Relaxed structures from a DFT study of P on Al's site at the coherent twin boundary on (111) in Al (Fm-3m)

They can include metastable forms, forms that only their symmetry keeps from distorting, and reference structures, such as a clean host or a free molecule. Many lattices were held, and may come from another functional. Learned potentials proposed many of the starting structures, and made any amorphous part.

A periodic cell with the fault and a point defect at one site (191 Al and 1 P atoms), relaxed in r2SCAN:
192
Lattice="8.4618 -4.8854 0 0 9.7708 0 0 0 36.9409" pbc="T T T"
Al 5.641 -3.257 2.27
Al 8.461 -3.257 2.268
Al 4.231 -0.815 2.268
Al 7.051 -0.814 2.268
Al 2.821 1.628 2.264
Al 5.642 1.629 2.268
Al 1.41 4.072 2.268
Al 4.231 4.072 2.268
Al 7.052 4.071 2.268
Al 0 6.514 2.27
Al 2.821 6.514 2.268
Al 1.41 8.956 2.268
Al 7.055 -4.07 4.577
Al 2.821 -1.628 4.581
Al 5.639 -1.626 4.577
Al 1.412 0.815 4.572
Al 4.229 0.815 4.572
Al 7.048 0.815 4.577
Al 0 3.257 4.581
Al 2.821 3.255 4.572
Al 5.641 3.257 4.581
Al 1.411 5.697 4.577
Al 4.23 5.697 4.577
Al 0.002 8.145 4.577
Al 7.046 -2.439 6.876
Al 0.011 0.006 6.881
Al 2.821 0.001 6.881
Al 5.631 0.006 6.881
Al 8.456 0.002 6.876
Al 1.411 2.442 6.881
Al 4.23 2.442 6.881
Al 7.056 2.446 6.876
Al 2.821 4.873 6.881
Al 5.647 4.888 6.876
Al 1.411 7.322 6.876
Al 4.23 7.322 6.876
Al 5.641 -3.257 9.192
Al 1.421 -0.81 9.192
Al 4.22 -0.81 9.192
Al 7.047 -0.812 9.192
Al 0.009 1.635 9.192
P 2.821 1.628 9.192
Al 5.632 1.635 9.192
Al 1.409 4.06 9.192
Al 4.232 4.06 9.192
Al 7.056 4.074 9.192
Al 0 6.514 9.192
Al 2.821 6.509 9.192
Al 7.046 -2.439 11.507
Al 0.011 0.006 11.503
Al 2.821 0.001 11.502
Al 5.631 0.006 11.503
Al 8.456 0.002 11.507
Al 1.411 2.442 11.502
Al 4.23 2.442 11.502
Al 7.056 2.446 11.507
Al 2.821 4.873 11.503
Al 5.647 4.888 11.507
Al 1.411 7.322 11.507
Al 4.23 7.322 11.507
Al 7.055 -4.07 13.806
Al 2.821 -1.628 13.803
Al 5.639 -1.626 13.806
Al 1.412 0.815 13.812
Al 4.229 0.815 13.812
Al 7.048 0.815 13.806
Al 0 3.257 13.803
Al 2.821 3.255 13.812
Al 5.641 3.257 13.803
Al 1.411 5.697 13.806
Al 4.23 5.697 13.806
Al 0.002 8.145 13.806
Al 5.641 -3.257 16.113
Al 8.461 -3.257 16.115
Al 4.231 -0.815 16.115
Al 7.051 -0.814 16.116
Al 2.821 1.628 16.12
Al 5.642 1.629 16.115
Al 1.41 4.072 16.115
Al 4.231 4.072 16.115
Al 7.052 4.071 16.116
Al 0 6.514 16.113
Al 2.821 6.514 16.116
Al 1.41 8.956 16.115
Al 4.231 -2.443 18.424
Al 7.051 -2.443 18.424
Al 2.821 -0.002 18.422
Al 5.642 -0.001 18.421
Al 1.409 2.444 18.422
Al 4.232 2.444 18.422
Al 7.052 2.442 18.424
Al 0 4.886 18.424
Al 2.821 4.887 18.421
Al 5.641 4.886 18.424
Al 8.461 4.885 18.421
Al 1.41 7.328 18.424
Al 7.05 -4.071 20.729
Al 5.642 -1.63 20.729
Al 8.46 -1.628 20.728
Al 1.409 0.813 20.727
Al 4.232 0.813 20.727
Al 7.053 0.814 20.729
Al 2.821 3.259 20.727
Al 5.643 3.258 20.728
Al 1.41 5.701 20.729
Al 4.232 5.701 20.729
Al -0.001 8.141 20.729
Al 2.821 8.141 20.728
Al 5.641 -3.257 23.035
Al 8.461 -3.257 23.036
Al 4.231 -0.815 23.036
Al 7.051 -0.814 23.036
Al 2.821 1.628 23.037
Al 5.642 1.628 23.036
Al 1.41 4.072 23.036
Al 4.231 4.072 23.036
Al 7.052 4.072 23.036
Al 0 6.514 23.035
Al 2.821 6.513 23.036
Al 1.41 8.956 23.036
Al 4.231 -2.443 25.338
Al 7.051 -2.443 25.338
Al 2.821 0 25.339
Al 5.642 -0.001 25.339
Al 1.41 2.443 25.339
Al 4.231 2.443 25.339
Al 7.052 2.443 25.338
Al 0 4.886 25.338
Al 2.821 4.887 25.339
Al 5.642 4.886 25.338
Al 8.461 4.885 25.339
Al 1.41 7.327 25.338
Al 7.051 -4.071 27.662
Al 2.821 -1.629 27.662
Al 5.641 -1.629 27.662
Al 1.41 0.814 27.662
Al 4.231 0.814 27.662
Al 7.052 0.814 27.662
Al 0 3.257 27.662
Al 2.821 3.257 27.662
Al 5.641 3.257 27.662
Al 1.41 5.7 27.662
Al 4.231 5.7 27.662
Al 0 8.142 27.662
Al 4.231 -2.443 29.986
Al 7.051 -2.443 29.986
Al 2.821 0 29.985
Al 5.642 -0.001 29.985
Al 1.41 2.443 29.985
Al 4.231 2.443 29.985
Al 7.052 2.443 29.986
Al 0 4.886 29.986
Al 2.821 4.887 29.985
Al 5.642 4.886 29.986
Al 8.461 4.885 29.985
Al 1.41 7.327 29.986
Al 5.641 -3.257 32.289
Al 8.461 -3.257 32.289
Al 4.231 -0.815 32.289
Al 7.051 -0.814 32.289
Al 2.821 1.628 32.287
Al 5.642 1.628 32.289
Al 1.41 4.072 32.289
Al 4.231 4.072 32.289
Al 7.052 4.072 32.289
Al 0 6.514 32.289
Al 2.821 6.513 32.289
Al 1.41 8.956 32.289
Al 7.05 -4.071 34.595
Al 5.642 -1.63 34.595
Al 8.46 -1.628 34.596
Al 1.409 0.813 34.597
Al 4.232 0.813 34.597
Al 7.053 0.814 34.595
Al 2.821 3.259 34.597
Al 5.643 3.258 34.596
Al 1.41 5.701 34.595
Al 4.232 5.701 34.595
Al -0.001 8.141 34.595
Al 2.821 8.141 34.596
Al 4.231 -2.443 36.901
Al 7.051 -2.443 36.901
Al 2.821 -0.002 36.903
Al 5.642 -0.001 36.904
Al 1.409 2.444 36.903
Al 4.232 2.444 36.903
Al 7.052 2.442 36.901
Al 0 4.886 36.901
Al 2.821 4.887 36.904
Al 5.641 4.886 36.901
Al 8.461 4.885 36.904
Al 1.41 7.328 36.901

A periodic cell with the fault and a point defect at one site (191 Al and 1 P atoms), relaxed in r2SCAN:
192
Lattice="8.4618 -4.8854 0 0 9.7708 0 0 0 36.9409" pbc="T T T"
Al 5.646 -3.256 2.274
Al 1.413 -0.814 2.272
Al 4.234 -0.814 2.271
Al 7.055 -0.812 2.271
Al 0.002 1.63 2.272
Al 2.823 1.63 2.264
Al 5.645 1.63 2.269
Al 1.412 4.073 2.271
Al 4.235 4.073 2.269
Al 7.055 4.073 2.271
Al 0.004 6.516 2.274
Al 2.825 6.516 2.271
Al 7.059 -4.069 4.581
Al 2.825 -1.626 4.585
Al 5.643 -1.624 4.579
Al 1.416 0.817 4.574
Al 4.232 0.817 4.572
Al 7.052 0.817 4.579
Al 0.005 3.258 4.585
Al 2.824 3.255 4.572
Al 5.646 3.259 4.582
Al 1.415 5.698 4.579
Al 4.234 5.698 4.579
Al 0.006 8.147 4.581
Al 7.049 -2.437 6.876
Al 0.019 0.01 6.887
Al 2.825 0.002 6.884
Al 5.635 0.007 6.879
Al 8.458 0.005 6.878
Al 1.415 2.444 6.884
Al 4.233 2.444 6.879
Al 7.059 2.449 6.878
Al 2.824 4.876 6.879
Al 5.65 4.888 6.878
Al 1.415 7.322 6.876
Al 4.234 7.322 6.878
Al 5.651 -3.251 9.192
Al 1.427 -0.805 9.192
Al 4.22 -0.807 9.192
Al 7.046 -0.809 9.192
Al 0.017 1.638 9.192
Al 5.646 1.633 9.191
P 2.942 1.698 9.185
Al 1.411 4.057 9.192
Al 4.238 4.072 9.191
Al 7.055 4.073 9.191
Al 0.01 6.519 9.192
Al 2.823 6.506 9.192
Al 7.046 -2.438 11.507
Al 0.016 0.009 11.496
Al 2.822 0 11.501
Al 5.632 0.006 11.504
Al 8.455 0.004 11.506
Al 1.411 2.443 11.501
Al 4.228 2.44 11.5
Al 7.056 2.448 11.505
Al 2.822 4.874 11.504
Al 5.648 4.886 11.505
Al 1.412 7.32 11.507
Al 4.232 7.319 11.506
Al 7.056 -4.071 13.803
Al 2.822 -1.627 13.799
Al 5.64 -1.626 13.804
Al 1.413 0.815 13.811
Al 4.229 0.816 13.811
Al 7.05 0.816 13.804
Al 0.002 3.257 13.799
Al 2.822 3.254 13.811
Al 5.642 3.257 13.8
Al 1.413 5.697 13.804
Al 4.232 5.697 13.804
Al 0.003 8.146 13.803
Al 5.643 -3.257 16.11
Al 1.411 -0.815 16.113
Al 4.232 -0.815 16.113
Al 7.053 -0.814 16.113
Al 0 1.629 16.113
Al 2.821 1.628 16.12
Al 5.643 1.629 16.114
Al 1.41 4.072 16.113
Al 4.233 4.072 16.114
Al 7.052 4.071 16.113
Al 0.002 6.515 16.11
Al 2.822 6.514 16.113
Al 4.233 -2.442 18.422
Al 7.053 -2.443 18.422
Al 0 0 18.418
Al 2.822 -0.002 18.42
Al 5.644 0 18.418
Al 1.41 2.444 18.42
Al 4.234 2.444 18.421
Al 7.054 2.443 18.422
Al 0.002 4.886 18.422
Al 2.822 4.888 18.418
Al 5.643 4.886 18.422
Al 1.411 7.329 18.422
Al 7.052 -4.071 20.728
Al 2.822 -1.63 20.727
Al 5.644 -1.629 20.728
Al 1.411 0.814 20.726
Al 4.234 0.813 20.726
Al 7.055 0.815 20.728
Al 0 3.258 20.727
Al 2.822 3.259 20.726
Al 5.645 3.258 20.727
Al 1.411 5.701 20.728
Al 4.233 5.701 20.728
Al 0.001 8.142 20.728
Al 5.643 -3.256 23.035
Al 1.412 -0.815 23.036
Al 4.233 -0.815 23.036
Al 7.053 -0.813 23.036
Al 0.001 1.629 23.036
Al 2.822 1.629 23.037
Al 5.644 1.629 23.036
Al 1.411 4.073 23.036
Al 4.233 4.073 23.036
Al 7.054 4.072 23.035
Al 0.002 6.514 23.035
Al 2.822 6.514 23.036
Al 4.233 -2.443 25.339
Al 7.053 -2.442 25.339
Al 0 0 25.34
Al 2.822 0 25.34
Al 5.644 0 25.34
Al 1.412 2.443 25.34
Al 4.233 2.443 25.34
Al 7.054 2.443 25.339
Al 0.001 4.886 25.339
Al 2.822 4.887 25.34
Al 5.643 4.887 25.339
Al 1.412 7.328 25.339
Al 7.053 -4.07 27.664
Al 2.823 -1.628 27.663
Al 5.643 -1.628 27.664
Al 1.412 0.815 27.663
Al 4.233 0.814 27.663
Al 7.054 0.815 27.664
Al 0.002 3.258 27.663
Al 2.822 3.258 27.663
Al 5.644 3.258 27.663
Al 1.412 5.7 27.664
Al 4.233 5.7 27.664
Al 0.002 8.143 27.664
Al 4.233 -2.442 29.988
Al 7.053 -2.442 29.988
Al 0.001 0 29.987
Al 2.823 0.001 29.987
Al 5.645 0 29.987
Al 1.412 2.444 29.987
Al 4.233 2.444 29.987
Al 7.055 2.444 29.988
Al 0.002 4.887 29.988
Al 2.823 4.888 29.987
Al 5.644 4.887 29.988
Al 1.412 7.329 29.988
Al 5.644 -3.256 32.291
Al 1.412 -0.814 32.291
Al 4.234 -0.814 32.291
Al 7.054 -0.813 32.291
Al 0.002 1.63 32.291
Al 2.823 1.63 32.29
Al 5.645 1.629 32.291
Al 1.412 4.073 32.291
Al 4.234 4.073 32.291
Al 7.055 4.073 32.291
Al 0.003 6.515 32.291
Al 2.823 6.514 32.291
Al 7.053 -4.07 34.598
Al 2.824 -1.629 34.599
Al 5.645 -1.628 34.598
Al 1.412 0.815 34.6
Al 4.235 0.814 34.6
Al 7.056 0.815 34.598
Al 0.002 3.259 34.599
Al 2.823 3.26 34.6
Al 5.646 3.259 34.599
Al 1.413 5.702 34.598
Al 4.235 5.702 34.598
Al 0.002 8.143 34.598
Al 4.235 -2.441 36.903
Al 7.055 -2.442 36.903
Al 0.002 0.001 36.907
Al 2.823 -0.001 36.905
Al 5.646 0 36.907
Al 1.411 2.445 36.905
Al 4.235 2.445 36.905
Al 7.055 2.444 36.904
Al 0.004 4.887 36.903
Al 2.824 4.889 36.907
Al 5.644 4.887 36.904
Al 1.413 7.33 36.903

A periodic cell with the fault and a point defect at one site (191 Al and 1 P atoms), relaxed in r2SCAN:
192
Lattice="8.4618 -4.8854 0 0 9.7708 0 0 0 36.9409" pbc="T T T"
Al 5.636 -3.252 2.27
Al 1.407 -0.811 2.275
Al 4.226 -0.811 2.273
Al 7.051 -0.817 2.273
Al 0 1.626 2.275
Al 2.825 1.633 2.27
Al 5.645 1.632 2.273
Al 1.41 4.068 2.273
Al 4.235 4.075 2.273
Al 7.055 4.075 2.275
Al 0 6.51 2.271
Al 2.816 6.518 2.273
Al 7.041 -4.064 4.564
Al 2.814 -1.624 4.576
Al 5.638 -1.628 4.577
Al 1.421 0.821 4.564
Al 4.232 0.818 4.578
Al 7.053 0.813 4.578
Al 0 3.25 4.576
Al 2.823 3.258 4.577
Al 5.647 3.261 4.576
Al 1.408 5.699 4.578
Al 4.23 5.703 4.578
Al 0 8.133 4.566
P 0 9.766 6.641
Al 4.235 -2.445 6.871
Al 7.062 -2.447 6.87
Al 2.809 -0.007 6.871
Al 5.64 0.001 6.869
Al 1.399 2.439 6.87
Al 4.226 2.441 6.871
Al 7.05 2.455 6.871
Al 0 4.891 6.871
Al 2.821 4.886 6.869
Al 5.652 4.878 6.871
Al 1.412 7.341 6.871
Al 4.236 -0.823 9.185
Al 7.054 -0.809 9.185
Al 0 1.613 9.165
Al 2.804 1.617 9.174
Al 5.632 1.624 9.186
Al 1.407 4.076 9.185
Al 4.225 4.062 9.185
Al 7.059 4.073 9.172
Al 0 6.529 9.174
Al 2.829 6.509 9.186
Al 5.657 6.502 9.174
Al 1.402 8.958 9.172
Al 7.055 -2.447 11.494
Al 2.818 -0.005 11.496
Al 5.641 -0.003 11.505
Al 1.406 2.439 11.494
Al 4.225 2.436 11.505
Al 7.05 2.442 11.496
Al 0 4.89 11.505
Al 2.82 4.882 11.505
Al 5.643 4.881 11.496
Al 1.411 7.328 11.496
Al 4.237 7.322 11.505
Al 0 9.768 11.503
Al 5.641 -1.632 13.808
Al 1.411 0.812 13.806
Al 4.231 0.811 13.809
Al 7.051 0.811 13.809
Al 0 3.255 13.801
Al 2.82 3.253 13.808
Al 5.639 3.253 13.801
Al 1.41 5.697 13.809
Al 4.231 5.697 13.809
Al 7.05 5.697 13.806
Al 0 8.138 13.806
Al 2.822 8.139 13.801
Al 4.232 -0.818 16.115
Al 7.052 -0.815 16.115
Al 0 1.628 16.112
Al 2.822 1.627 16.115
Al 5.64 1.626 16.115
Al 1.41 4.07 16.115
Al 4.23 4.068 16.115
Al 7.049 4.068 16.112
Al 0 6.51 16.115
Al 2.822 6.511 16.115
Al 5.639 6.512 16.115
Al 1.412 8.953 16.112
Al 7.051 -2.444 18.423
Al 2.821 -0.002 18.422
Al 5.641 -0.002 18.422
Al 1.41 2.441 18.423
Al 4.231 2.441 18.423
Al 7.051 2.44 18.423
Al 0 4.883 18.422
Al 2.82 4.883 18.422
Al 5.64 4.883 18.422
Al 1.41 7.326 18.423
Al 4.23 7.326 18.423
Al 0 9.769 18.418
Al 5.641 -1.63 20.727
Al 1.409 0.812 20.728
Al 4.231 0.812 20.727
Al 7.051 0.812 20.727
Al 0 3.256 20.728
Al 2.82 3.255 20.727
Al 5.64 3.255 20.728
Al 1.41 5.697 20.727
Al 4.23 5.698 20.727
Al 7.052 5.697 20.728
Al 0 8.141 20.728
Al 2.821 8.14 20.728
Al 4.231 -0.816 23.037
Al 7.051 -0.815 23.037
Al 0 1.627 23.038
Al 2.821 1.627 23.036
Al 5.64 1.627 23.036
Al 1.41 4.071 23.037
Al 4.23 4.069 23.037
Al 7.051 4.069 23.038
Al 0 6.512 23.036
Al 2.821 6.512 23.036
Al 5.64 6.513 23.036
Al 1.41 8.955 23.038
Al 7.051 -2.444 25.341
Al 2.821 -0.001 25.341
Al 5.641 -0.001 25.34
Al 1.411 2.441 25.341
Al 4.23 2.441 25.341
Al 7.052 2.441 25.34
Al 0 4.884 25.341
Al 2.82 4.884 25.34
Al 5.641 4.885 25.341
Al 1.41 7.326 25.34
Al 4.231 7.327 25.341
Al 0 9.77 25.34
Al 7.051 -4.071 27.664
Al 2.822 -1.629 27.664
Al 5.641 -1.628 27.665
Al 1.41 0.814 27.664
Al 4.231 0.814 27.665
Al 7.051 0.814 27.665
Al 0 3.258 27.664
Al 2.821 3.257 27.665
Al 5.64 3.256 27.664
Al 1.41 5.699 27.665
Al 4.23 5.7 27.665
Al 0 8.142 27.664
Al 4.23 -2.442 29.989
Al 7.051 -2.441 29.989
Al 0 0.001 29.989
Al 2.821 0.001 29.989
Al 5.641 0.001 29.989
Al 1.411 2.444 29.989
Al 4.231 2.444 29.989
Al 7.051 2.443 29.989
Al 0 4.886 29.989
Al 2.82 4.886 29.989
Al 5.64 4.886 29.989
Al 1.41 7.328 29.989
Al 5.641 -3.256 32.292
Al 1.411 -0.814 32.292
Al 4.232 -0.814 32.291
Al 7.051 -0.812 32.291
Al 0 1.631 32.292
Al 2.82 1.63 32.292
Al 5.64 1.629 32.291
Al 1.41 4.073 32.291
Al 4.23 4.072 32.291
Al 7.05 4.072 32.292
Al 0 6.515 32.292
Al 2.821 6.514 32.291
Al 7.05 -4.069 34.601
Al 2.821 -1.628 34.6
Al 5.641 -1.627 34.6
Al 1.411 0.816 34.601
Al 4.23 0.816 34.6
Al 7.051 0.816 34.6
Al 0 3.26 34.6
Al 2.82 3.258 34.6
Al 5.64 3.258 34.6
Al 1.41 5.701 34.6
Al 4.231 5.701 34.6
Al 0 8.142 34.6
Al 4.228 -2.44 36.904
Al 7.051 -2.44 36.906
Al 0 0.001 36.908
Al 2.821 0 36.906
Al 5.641 0.001 36.908
Al 1.41 2.445 36.906
Al 4.233 2.445 36.904
Al 7.05 2.443 36.906
Al 0 4.885 36.904
Al 2.82 4.887 36.908
Al 5.64 4.886 36.906
Al 1.411 7.329 36.906

A periodic cell with the fault and a point defect at one site (191 Al and 1 P atoms), relaxed in r2SCAN:
192
Lattice="8.4618 -4.8854 0 0 9.7708 0 0 0 36.9409" pbc="T T T"
Al 5.637 -3.25 2.272
Al 1.41 -0.804 2.28
Al 4.216 -0.803 2.278
Al 7.045 -0.811 2.272
Al 0.006 1.627 2.281
Al 2.814 1.627 2.281
Al 5.645 1.635 2.272
Al 1.41 4.057 2.279
Al 4.236 4.075 2.272
Al 7.066 4.082 2.278
Al 0.002 6.511 2.272
Al 2.818 6.511 2.272
Al 7.059 -4.066 4.569
Al 2.814 -1.623 4.57
Al 5.638 -1.625 4.57
P 1.41 0.799 4.648
Al 4.222 0.819 4.569
Al 7.051 0.815 4.568
Al 0.001 3.251 4.569
Al 2.819 3.251 4.569
Al 5.644 3.26 4.57
Al 1.41 5.699 4.57
Al 4.231 5.701 4.568
Al 0.005 8.148 4.57
Al 4.235 -2.443 6.861
Al 7.062 -2.449 6.859
Al 2.821 0 6.858
Al 5.643 -0.003 6.861
Al 1.41 2.446 6.857
Al 4.219 2.437 6.859
Al 7.046 2.443 6.861
Al 0.001 4.892 6.861
Al 2.819 4.892 6.861
Al 5.638 4.882 6.861
Al 8.46 4.885 6.858
Al 1.41 7.341 6.86
Al 5.644 -3.258 9.179
Al 1.41 -0.811 9.181
Al 4.232 -0.815 9.172
Al 7.054 -0.816 9.179
Al 0.002 1.627 9.181
Al 2.818 1.627 9.181
Al 5.637 1.627 9.179
Al 1.41 4.073 9.172
Al 4.228 4.069 9.179
Al 7.049 4.07 9.172
Al 0 6.517 9.18
Al 2.82 6.517 9.18
Al 4.231 -2.443 11.502
Al 7.05 -2.442 11.502
Al 2.822 -0.001 11.506
Al 5.641 0 11.501
Al 1.41 2.445 11.506
Al 4.232 2.443 11.502
Al 7.051 2.443 11.502
Al 0 4.886 11.502
Al 2.82 4.886 11.502
Al 5.64 4.885 11.501
Al 8.459 4.884 11.506
Al 1.41 7.327 11.502
Al 7.05 -4.071 13.805
Al 5.64 -1.628 13.806
Al 8.46 -1.628 13.805
Al 1.41 0.814 13.808
Al 4.232 0.815 13.805
Al 7.051 0.814 13.806
Al 2.821 3.258 13.805
Al 5.641 3.257 13.806
Al 1.41 5.699 13.806
Al 4.23 5.699 13.806
Al -0.001 8.141 13.806
Al 2.82 8.141 13.806
Al 8.46 -3.256 16.113
Al 4.231 -0.815 16.114
Al 7.051 -0.814 16.115
Al 2.822 1.629 16.113
Al 5.641 1.628 16.115
Al 8.461 1.628 16.115
Al 1.41 4.071 16.114
Al 4.23 4.072 16.115
Al 7.051 4.071 16.114
Al 2.821 6.513 16.115
Al 5.64 6.513 16.115
Al 1.41 8.955 16.113
Al 7.05 -2.442 18.42
Al 0 0 18.421
Al 2.82 0 18.421
Al 5.642 0 18.421
Al 8.461 0.001 18.421
Al 1.41 2.442 18.421
Al 4.232 2.443 18.42
Al 7.051 2.442 18.421
Al 2.821 4.886 18.421
Al 5.64 4.886 18.421
Al 1.41 7.327 18.42
Al 4.231 7.327 18.421
Al 7.05 -4.07 20.727
Al 2.82 -1.629 20.727
Al 5.641 -1.628 20.727
Al 8.461 -1.628 20.727
Al 1.41 0.815 20.729
Al 4.231 0.815 20.727
Al 7.051 0.815 20.727
Al 2.821 3.258 20.727
Al 5.641 3.257 20.727
Al 1.41 5.7 20.727
Al 4.23 5.7 20.727
Al -0.001 8.142 20.727
Al 5.64 -3.256 23.036
Al 8.46 -3.256 23.037
Al 1.41 -0.815 23.037
Al 4.23 -0.813 23.037
Al 7.051 -0.813 23.036
Al 2.821 1.63 23.037
Al 5.641 1.629 23.036
Al 1.41 4.072 23.037
Al 4.231 4.072 23.036
Al 7.051 4.072 23.037
Al -0.001 6.514 23.036
Al 2.82 6.514 23.036
Al 4.231 -2.442 25.341
Al 7.05 -2.441 25.341
Al -0.001 0.001 25.34
Al 2.82 0.001 25.34
Al 5.642 0.001 25.341
Al 8.461 0.002 25.341
Al 1.41 2.444 25.339
Al 4.232 2.444 25.341
Al 7.051 2.443 25.341
Al 2.821 4.887 25.341
Al 5.64 4.886 25.341
Al 1.41 7.328 25.341
Al 7.051 -4.069 27.666
Al 2.82 -1.627 27.666
Al 5.64 -1.626 27.665
Al 8.461 -1.627 27.666
Al 1.41 0.816 27.664
Al 4.231 0.816 27.666
Al 7.051 0.816 27.666
Al 2.821 3.259 27.666
Al 5.642 3.259 27.665
Al 1.41 5.7 27.666
Al 4.23 5.701 27.666
Al 0 8.143 27.666
Al 8.46 -4.884 29.992
Al 4.231 -2.441 29.989
Al 7.05 -2.44 29.99
Al 2.822 0.001 29.992
Al 5.642 0.002 29.989
Al 8.461 0.003 29.989
Al 1.41 2.446 29.992
Al 4.231 2.445 29.99
Al 7.051 2.444 29.989
Al 2.821 4.888 29.989
Al 5.64 4.887 29.989
Al 1.41 7.329 29.99
Al 5.641 -3.254 32.293
Al 8.46 -3.253 32.294
Al 1.41 -0.814 32.294
Al 4.232 -0.812 32.296
Al 7.051 -0.811 32.293
Al 2.822 1.632 32.294
Al 5.641 1.631 32.293
Al 1.41 4.075 32.296
Al 4.23 4.074 32.293
Al 7.05 4.073 32.296
Al -0.001 6.516 32.293
Al 2.82 6.516 32.293
Al 7.05 -4.067 34.603
Al 2.82 -1.627 34.603
Al 5.64 -1.626 34.602
Al 8.46 -1.625 34.603
Al 1.41 0.817 34.596
Al 4.231 0.818 34.603
Al 7.051 0.817 34.606
Al 2.821 3.26 34.603
Al 5.641 3.26 34.602
Al 1.41 5.702 34.602
Al 4.23 5.702 34.606
Al 0 8.144 34.603
Al 4.229 -2.437 36.909
Al 7.053 -2.441 36.919
Al 0.001 0.004 36.905
Al 2.818 0.004 36.905
Al 5.638 0.003 36.909
Al 1.41 2.443 36.905
Al 4.228 2.444 36.919
Al 7.052 2.448 36.909
Al 0.001 4.886 36.909
Al 2.819 4.886 36.909
Al 5.644 4.888 36.909
Al 1.41 7.334 36.919
